Relaxed structures from a DFT study of the gas-phase abstraction WF6 + SiCl3 → WF5 + SiCl3F

They can include metastable forms and fragments. Learned potentials proposed many of the starting structures.

The products' complex (3 Cl, 6 F, 1 Si and 1 W atoms, doublet), relaxed in ωB97X-D3(BJ):
11
pbc="F F F"
W 1.556 0 0.189
F 3.146 0.093 1.113
F 1.218 1.752 -0.234
F 0.519 0.212 1.771
F -0.482 -0.109 -0.883
F 2.495 -0.213 -1.437
F 1.171 -1.793 0.206
Cl -2.195 1.787 0.533
Si -2.009 -0.009 -0.309
Cl -2.248 -1.513 0.976
Cl -3.171 -0.208 -1.925

The reactants' complex (3 Cl, 6 F, 1 Si and 1 W atoms, doublet), relaxed in ωB97X-D3(BJ):
11
pbc="F F F"
W -0.78 -0.154 -1.533
F 0.898 -0.038 -0.789
F -0.618 1.57 -2.138
F -1.539 0.463 0.015
F -2.442 -0.272 -2.301
F -0.03 -0.771 -3.091
F -0.931 -1.878 -0.926
Cl 2.537 0.252 4.213
Si 1.736 0.185 2.338
Cl 0.358 -1.319 2.264
Cl 0.812 1.961 1.948
